Relaxed crystal structures

ScZr (P-6m2), relaxed in PBE:
{"group": "P-6m2", "cell": {"a": 3.267, "c": 5.147}, "sites": [["Sc", "1a", 0, 0, 0], ["Zr", "1d", "1/3", "2/3", 0.5]]}

YSc (P-6m2), relaxed in PBE:
{"group": "P-6m2", "cell": {"a": 3.501, "c": 5.409}, "sites": [["Sc", "1a", 0, 0, 0], ["Y", "1d", "1/3", "2/3", 0.5]]}

SrCa (P-6m2), relaxed in PBE:
{"group": "P-6m2", "cell": {"a": 4.088, "c": 6.712}, "sites": [["Ca", "1a", 0, 0, 0], ["Sr", "1d", "1/3", "2/3", 0.5]]}

ScMg (P-6m2), relaxed in PBE:
{"group": "P-6m2", "cell": {"a": 3.216, "c": 5.371}, "sites": [["Sc", "1a", 0, 0, 0], ["Mg", "1d", "1/3", "2/3", 0.5]]}

MgZr (P-6m2), relaxed in PBE:
{"group": "P-6m2", "cell": {"a": 3.061, "c": 5.518}, "sites": [["Mg", "1a", 0, 0, 0], ["Zr", "1d", "1/3", "2/3", 0.5]]}

CsK (P-6m2), relaxed in PBE:
{"group": "P-6m2", "cell": {"a": 5.147, "c": 8.217}, "sites": [["K", "1a", 0, 0, 0], ["Cs", "1d", "1/3", "2/3", 0.5]]}

RuRh (P-6m2), relaxed in PBE:
{"group": "P-6m2", "cell": {"a": 2.722, "c": 4.332}, "sites": [["Ru", "1a", 0, 0, 0], ["Rh", "1d", "1/3", "2/3", 0.5]]}

KBa (P-6m2), relaxed in PBE:
{"group": "P-6m2", "cell": {"a": 4.528, "c": 7.743}, "sites": [["K", "1a", 0, 0, 0], ["Ba", "1d", "1/3", "2/3", 0.5]]}

RuB (P-6m2), relaxed in PBE:
{"group": "P-6m2", "cell": {"a": 2.867, "c": 2.857}, "sites": [["Ru", "1a", 0, 0, 0], ["B", "1d", "1/3", "2/3", 0.5]]}
